Relaxed structures from a DFT study of a free-standing 1.28 nm thick (0001) film of WC (P-6m2); 9 atomic layers, both faces W-terminated

They can include metastable forms, forms that only their symmetry keeps from distorting, and reference structures, such as a clean host or a free molecule. Many lattices were held, and may come from another functional.

A film (4 C and 5 W atoms), relaxed in PBEsol:
9
Lattice="2.9164 0 0 1.4582 2.5256 0 0 0 26.4" pbc="T T F"
W 0 0 7.594
C 1.458 0.842 8.941
W 0 0 10.375
C 1.458 0.842 11.784
W 0 0 13.2
C 1.458 0.842 14.616
W 0 0 16.025
C 1.458 0.842 17.459
W 0 0 18.806

A film (4 C and 5 W atoms), relaxed in r2SCAN:
9
Lattice="2.9164 0 0 1.4582 2.5257 0 0 0 26.4" pbc="T T F"
W 0 0 7.561
C 1.458 0.842 8.916
W 0 0 10.36
C 1.458 0.842 11.776
W 0 0 13.2
C 1.458 0.842 14.624
W 0 0 16.04
C 1.458 0.842 17.484
W 0 0 18.839
